Relaxed structures from a DFT study of a Si dangling bond (backed by two Si and one O) near the interface of Al2O3 on Si(001)

They can include metastable forms and reference structures, such as a clean host or a free molecule. Learned potentials proposed many of the starting structures, and made any amorphous part.

A reaction's end (Al54FH4O93Si104, net moment 1 μB), relaxed in HSE06:
256
Lattice="10.8885 0 0 0 10.8885 0 0.0498 0.3116 31.9149" pbc="T T T"
O 1.439 4.237 0.071
O 4.026 7.092 0.125
Si 0.226 5.289 0.54
Si 5.102 5.923 0.534
Si 6 10.427 0.51
Si 8.369 2.579 0.556
Si 10.693 0.451 0.691
Si 2.551 3.188 0.722
Si 3.03 8.248 0.724
Si 7.733 8.77 0.668
Si 6.866 1.338 1.849
Si 1.376 6.958 1.82
Si 9.556 4.166 1.889
Si 6.796 6.977 1.852
Si 9.493 9.707 1.9
Si 1.423 1.554 1.982
Si 4.108 4.343 1.989
Si 4.301 9.678 2.005
Si 2.843 0.161 3.245
Si 5.52 2.845 3.159
Si 8.202 5.598 3.173
Si 0.037 8.322 3.183
Si 10.892 2.865 3.338
Si 2.712 5.665 3.318
Si 8.209 0.147 3.359
Si 5.539 8.275 3.38
Si 4.161 1.546 4.605
Si 6.86 4.223 4.554
Si 9.561 6.966 4.568
Si 1.422 9.679 4.561
Si 9.567 1.509 4.697
Si 1.388 4.255 4.651
Si 4.108 6.965 4.683
Si 6.883 9.65 4.711
Si 0.08 0.136 5.97
Si 5.498 0.17 5.994
Si 2.779 2.886 5.971
Si 8.2 2.902 5.99
Si 0.029 5.626 5.977
Si 5.5 5.57 5.955
Si 2.756 8.347 5.99
Si 8.253 8.295 6.017
Si 1.425 1.51 7.335
Si 4.144 4.235 7.329
Si 9.572 4.258 7.344
Si 6.859 6.933 7.339
Si 1.407 6.976 7.346
Si 4.124 9.696 7.348
Si 9.618 9.678 7.345
Si 6.859 1.53 7.36
Si 2.771 0.155 8.712
Si 8.251 0.158 8.691
Si 0.051 2.877 8.686
Si 5.491 2.894 8.703
Si 2.795 5.605 8.681
Si 8.224 5.604 8.715
Si 0.07 8.338 8.715
Si 5.501 8.32 8.686
Si 4.139 1.52 10.044
Si 1.428 4.241 10.029
Si 6.886 9.68 10.04
Si 9.589 1.522 10.084
Si 6.864 4.243 10.065
Si 4.155 6.953 10.064
Si 9.585 6.992 10.055
Si 1.415 9.689 10.092
Si 5.545 0.189 11.37
Si 2.77 2.864 11.391
Si 8.196 2.875 11.434
Si 0.074 5.627 11.364
Si 5.555 5.627 11.439
Si 2.79 8.311 11.416
Si 8.226 8.329 11.438
Si 0.052 0.158 11.466
Si 4.194 4.191 12.699
Si 9.565 4.307 12.695
Si 4.211 9.692 12.681
Si 1.429 1.53 12.807
Si 6.848 1.511 12.836
Si 1.418 6.947 12.774
Si 9.542 9.699 12.834
Si 6.92 6.973 12.859
Si 10.862 2.953 14.04
Si 2.856 5.534 14.011
Si 0.023 8.299 14.135
Si 5.548 8.42 14.121
Si 2.894 11.015 14.058
Si 5.48 2.89 14.187
Si 8.297 5.58 14.221
Si 8.171 0.164 14.252
Si 1.455 4.21 15.34
Si 4.181 6.959 15.304
Si 1.472 9.684 15.343
Si 9.526 1.659 15.497
Si 4.115 1.504 15.565
Si 6.88 4.208 15.563
Si 9.626 6.978 15.642
Si 6.786 9.723 15.702
Si 0.5 0.621 16.376
Si 2.168 2.319 16.558
Si 2.684 8.148 16.612
Si 0.526 5.833 16.717
Si 5.78 5.939 16.668
Si 8.008 2.711 17.045
Si 8.039 8.173 16.988
Si 5.619 0.477 17.09
O 1.574 7.037 17.144
O 6.925 6.978 17.262
O 7.028 1.365 17.511
H 0.178 0.342 17.808
F 4.909 3.29 17.812
O 3.579 8.734 17.808
O 2.096 2.399 18.217
O 0.415 5.071 18.162
O 8.579 8.81 18.359
O 8.403 3.308 18.473
H 5.072 3.922 18.554
O 5.223 0.393 18.73
Al 0.957 3.652 19.238
Al 1.585 0.884 19.26
O 1.468 10.063 19.3
Al 7.028 0.889 19.405
Al 3.713 8.265 19.455
O 8.783 0.6 19.628
O 5.416 7.602 19.638
O 0.324 2.057 19.727
O 2.375 4.68 19.677
O 5.209 4.785 19.703
Al 1.098 6.076 19.72
O 7.885 5.547 19.862
Al 8.656 9.614 19.926
Al 6.23 6.119 20.047
O 2.219 7.486 19.997
Al 7.784 3.719 20.144
O 10.66 7.248 20.074
O 6.611 2.344 20.275
O 6.929 10.15 20.302
Al 4.41 0.243 20.389
Al 0.842 8.801 20.357
O 2.869 1.089 20.493
O 0.08 4.75 20.496
Al 3.793 4.461 20.625
Al 9.844 1.536 20.667
Al 9.143 6.546 20.7
O 4.271 9.432 20.666
O 10.157 9.635 20.833
Al 6.004 8.748 20.932
O 8.088 8.053 21.062
O 9.116 3.077 21.214
O 4.116 3.049 21.629
O 6.115 6.527 21.794
O 5.269 0.741 21.861
Al 2.708 1.99 22.016
Al 5.859 2.504 22.038
O 6.943 4.032 22.043
O 3.408 5.531 22.046
O 10.61 0.9 22.093
Al 10.504 4.369 22.149
O 1.367 9.209 22.132
O 1.479 3.269 22.237
O 9.084 5.634 22.248
Al 10.623 10.005 22.54
O 6.201 9.124 22.701
Al 4.684 6.463 22.785
O 7.38 1.656 22.895
Al 8.203 8.408 22.852
Al 6.674 10.923 22.867
Al 8.339 3.106 22.985
Al 2.171 4.69 23.002
O 0.715 5.63 23.048
Al 7.24 5.545 23.085
O 9.989 8.293 23.2
O 8.339 10.181 23.236
O 2.108 1.018 23.345
O 3.989 7.952 23.275
Al 2.434 8.755 23.408
O 10.087 3.131 23.498
Al 0.337 1.704 23.628
O 7.64 7.134 23.941
O 5.305 2.724 23.954
O 5.489 5.549 24.017
Al 10.903 6.99 23.962
O 7.958 4.329 24.313
Al 4.986 9.189 24.251
O 10.701 10.815 24.281
O 2.97 4.093 24.427
O 5.756 10.827 24.467
O 1.474 7.844 24.591
O 3.225 9.827 24.618
Al 4.74 4.179 24.703
Al 9.081 10.447 24.838
Al 2.195 0.447 25.087
Al 5.108 1.419 25.075
O 1.038 2.006 25.382
O 10.267 6.135 25.364
Al 8.875 5.051 25.59
Al 7.378 7.66 25.628
O 5.698 8.298 25.637
O 3.478 1.576 25.688
O 8.534 9.014 25.702
Al 2.328 3.134 25.872
O 8.519 0.568 26.19
Al 1.974 8.397 26.235
O 7.726 6.092 26.434
O 1.48 10.191 26.431
O 4.483 4.317 26.48
O 5.883 1.998 26.568
O 1.855 4.886 26.579
O 9.866 4.211 26.816
O 3.461 7.424 26.76
Al 0.276 5.715 26.927
Al 3.407 5.687 27.073
Al 7.35 1.348 27.201
O 0.783 7.491 27.201
Al 5.194 8.105 27.419
Al 8.219 9.736 27.359
Al 4.731 2.843 27.682
O 2.753 2.869 27.738
O 7.235 8.272 27.68
Al 0.424 10.852 27.725
O 9.943 9.714 27.924
Al 9.675 2.966 28.002
O 7.966 2.629 28.185
O 5.645 6.518 28.242
Al 7.614 6.573 28.161
O 7.053 10.866 28.236
O 10.617 1.505 28.334
O 4.689 9.408 28.39
O 9.426 6.88 28.544
Al 10.624 8.128 28.488
O 0.509 5.208 28.686
O 4.434 1.336 28.786
Al 1.909 4.182 28.847
O 3.323 5.261 28.847
O 1.796 10.936 28.933
Al 2.707 1.532 28.961
O 5.607 3.762 28.958
Al 5.455 10.732 29.14
O 7.96 5.209 29.282
Al 5.008 5.386 29.417
Al 7.29 3.623 29.537
Al 9.81 5.398 29.626
O 9.902 3.5 29.685
O 1.648 2.692 29.883
O 0.542 8.602 29.879
Al 10.857 2.068 30.18
Al 1.393 9.944 30.382
O 5.706 10.904 30.855
O 0.402 0.439 31.045
O 5.52 5.569 31.032
O 7.541 3.166 31.163
O 10.295 5.998 31.173
H 8.208 8.706 31.202
O 2.605 9.599 31.506
H 3.398 2.866 31.551
O 9.788 1.99 31.891

A reaction's end (Al54FH4O93Si104, net moment 1 μB), relaxed in HSE06:
256
Lattice="10.8885 0 0 0 10.8885 0 0.0498 0.3116 31.9149" pbc="T T T"
O 1.422 4.238 0.086
O 4.014 7.101 0.131
Si 0.218 5.299 0.544
Si 5.091 5.934 0.539
Si 5.995 10.435 0.51
Si 8.367 2.587 0.555
Si 10.688 0.463 0.688
Si 2.54 3.193 0.726
Si 3.022 8.258 0.735
Si 7.723 8.777 0.669
Si 6.856 1.35 1.844
Si 1.364 6.968 1.822
Si 9.542 4.179 1.889
Si 6.783 6.988 1.855
Si 9.483 9.719 1.896
Si 1.41 1.563 1.987
Si 4.094 4.353 1.99
Si 4.295 9.691 2.008
Si 2.828 0.169 3.244
Si 5.505 2.853 3.154
Si 8.185 5.607 3.172
Si 0.02 8.331 3.18
Si 10.875 2.876 3.336
Si 2.695 5.673 3.318
Si 8.193 0.156 3.354
Si 5.526 8.287 3.382
Si 6.838 4.234 4.548
Si 4.141 1.559 4.6
Si 1.366 4.268 4.648
Si 9.54 6.978 4.565
Si 1.403 9.691 4.556
Si 9.545 1.522 4.691
Si 4.088 6.98 4.677
Si 6.866 9.664 4.71
Si 5.475 5.583 5.946
Si 0.056 0.147 5.962
Si 5.474 0.182 5.987
Si 2.756 2.897 5.966
Si 8.176 2.914 5.983
Si 10.894 5.637 5.973
Si 8.231 8.306 6.014
Si 2.733 8.359 5.983
Si 1.397 1.522 7.325
Si 6.829 1.546 7.349
Si 4.114 4.257 7.319
Si 9.543 4.27 7.337
Si 6.83 6.943 7.329
Si 1.381 6.993 7.338
Si 4.098 9.709 7.34
Si 9.592 9.693 7.338
Si 2.739 0.166 8.701
Si 8.216 0.172 8.677
Si 0.019 2.886 8.675
Si 5.461 2.917 8.685
Si 2.762 5.623 8.675
Si 8.193 5.616 8.706
Si 5.47 8.329 8.675
Si 0.043 8.353 8.706
Si 4.102 1.546 10.014
Si 1.386 4.26 10.014
Si 9.552 7.01 10.039
Si 6.855 9.688 10.024
Si 9.549 1.534 10.069
Si 6.83 4.258 10.057
Si 4.121 6.974 10.059
Si 1.381 9.704 10.088
Si 5.508 0.212 11.325
Si 2.729 2.881 11.365
Si 8.16 2.887 11.424
Si 0.025 5.638 11.351
Si 5.523 5.646 11.428
Si 2.747 8.326 11.419
Si 8.204 8.348 11.428
Si 10.889 0.163 11.454
Si 4.148 4.208 12.669
Si 9.509 4.333 12.695
Si 4.164 9.759 12.651
Si 6.82 1.493 12.803
Si 1.354 1.574 12.77
Si 1.361 6.951 12.766
Si 6.893 7 12.843
Si 9.513 9.704 12.851
Si 2.766 0.149 13.991
Si 10.806 2.979 14.037
Si 2.799 5.533 13.987
Si 5.473 2.902 14.106
Si 5.522 8.489 14.054
Si 8.265 5.61 14.234
Si 10.871 8.288 14.16
Si 8.131 0.17 14.26
Si 4.137 7.032 15.17
Si 1.426 4.185 15.346
Si 1.445 9.687 15.342
Si 9.48 1.681 15.499
Si 6.839 4.2 15.528
Si 9.603 6.959 15.69
Si 6.748 9.709 15.699
Si 4.301 1.939 15.915
Si 0.407 0.569 16.392
Si 2.075 2.236 16.543
Si 5.682 5.969 16.529
Si 2.69 8.153 16.596
Si 0.536 5.81 16.759
H 4.633 3.056 16.903
Si 7.965 8.125 17.015
Si 5.643 0.462 17.123
Si 7.96 2.724 17.065
O 1.582 7.035 17.101
O 6.823 6.927 17.225
O 7.059 1.331 17.543
F 4.676 5.525 17.694
H 0.087 0.285 17.818
O 3.608 8.704 17.79
O 2.123 2.329 18.204
O 0.495 5.053 18.212
O 8.49 8.757 18.397
O 8.267 3.364 18.486
O 5.249 0.359 18.755
Al 1.61 0.84 19.301
Al 1.079 3.609 19.262
O 1.483 10.023 19.278
Al 7.057 0.861 19.442
Al 3.761 8.24 19.444
O 8.809 0.584 19.635
O 2.525 4.622 19.645
O 5.457 7.591 19.623
O 0.353 2.04 19.718
Al 1.189 6.024 19.772
O 5.514 4.637 19.907
O 7.945 5.612 19.875
O 2.27 7.457 19.988
Al 8.662 9.611 19.954
Al 6.286 6.141 20.068
O 10.718 7.186 20.108
Al 7.593 3.775 20.165
O 6.601 2.258 20.35
Al 0.875 8.764 20.358
O 6.933 10.147 20.358
Al 4.468 11.082 20.423
O 2.92 1.039 20.494
Al 3.956 4.391 20.59
O 0.282 4.66 20.575
Al 9.837 1.594 20.655
Al 9.149 6.613 20.72
O 4.304 9.385 20.685
O 10.188 9.597 20.821
Al 6.038 8.697 20.99
O 8.104 8.087 21.099
O 9.068 3.123 21.172
O 4.158 3.002 21.651
O 6.135 6.604 21.811
O 5.238 0.705 21.944
O 3.449 5.468 22.016
O 10.624 0.905 22.058
Al 2.834 1.876 22.06
Al 5.872 2.471 22.093
O 6.948 4.033 22.088
Al 10.45 4.417 22.148
O 1.399 9.183 22.117
O 9.109 5.677 22.25
O 1.554 3.088 22.387
Al 10.665 10.01 22.528
Al 4.682 6.447 22.771
O 6.23 9.116 22.754
O 7.384 1.645 22.932
Al 8.233 8.42 22.9
Al 6.686 10.905 22.92
Al 8.345 3.099 22.98
Al 2.203 4.618 22.974
O 0.749 5.581 23.051
Al 7.248 5.555 23.118
O 10.02 8.281 23.193
O 2.189 0.859 23.327
O 4.002 7.944 23.269
O 8.368 10.19 23.265
O 10.093 3.148 23.441
Al 2.446 8.744 23.416
Al 0.452 1.79 23.508
Al 0.042 6.964 23.947
O 5.312 2.713 23.986
O 5.512 5.551 24.006
O 7.679 7.13 23.972
O 7.987 4.332 24.323
Al 4.998 9.157 24.285
O 10.771 10.793 24.256
O 3.008 4.128 24.447
O 5.747 10.805 24.51
O 1.488 7.814 24.58
Al 4.773 4.186 24.717
O 3.214 9.73 24.732
Al 9.155 10.458 24.846
Al 2.158 0.42 25.084
Al 5.097 1.401 25.1
O 1.066 2.038 25.29
O 10.291 6.132 25.362
Al 8.899 5.055 25.601
O 3.464 1.548 25.684
Al 7.418 7.668 25.657
O 5.729 8.274 25.655
O 8.576 9.026 25.709
Al 2.351 3.125 25.851
O 8.561 0.576 26.197
Al 2.025 8.428 26.198
O 1.462 10.21 26.449
O 4.524 4.328 26.492
O 7.752 6.091 26.452
O 5.889 1.991 26.579
O 1.875 4.873 26.614
O 9.894 4.215 26.82
O 3.492 7.422 26.762
Al 0.302 5.738 26.927
Al 3.433 5.69 27.068
Al 7.372 1.352 27.192
O 0.823 7.512 27.187
Al 5.212 8.102 27.426
Al 8.247 9.746 27.363
O 2.781 2.861 27.72
Al 4.756 2.854 27.694
O 7.268 8.28 27.68
Al 0.432 10.854 27.752
Al 9.689 2.974 28
O 9.958 9.719 27.952
O 7.981 2.639 28.177
Al 7.639 6.583 28.173
O 7.075 10.875 28.235
O 10.636 1.518 28.334
O 5.678 6.532 28.265
O 4.712 9.415 28.39
O 9.456 6.888 28.539
Al 10.662 8.131 28.481
O 0.527 5.229 28.691
O 4.455 1.346 28.798
Al 1.926 4.194 28.794
O 3.348 5.263 28.84
O 1.813 10.948 28.948
Al 2.728 1.541 28.957
O 5.63 3.771 28.967
Al 5.475 10.741 29.135
O 7.983 5.221 29.294
Al 5.025 5.393 29.422
Al 7.315 3.633 29.533
Al 9.832 5.41 29.623
O 9.915 3.509 29.685
O 1.666 2.714 29.863
O 0.57 8.605 29.881
Al 10.881 2.086 30.172
Al 1.403 9.956 30.389
O 5.713 10.906 30.855
O 0.406 0.456 31.045
O 5.519 5.577 31.044
O 7.543 3.17 31.161
O 10.292 6.012 31.177
H 8.197 8.709 31.204
O 2.602 9.622 31.529
H 3.386 2.866 31.558
O 9.788 2.004 31.897
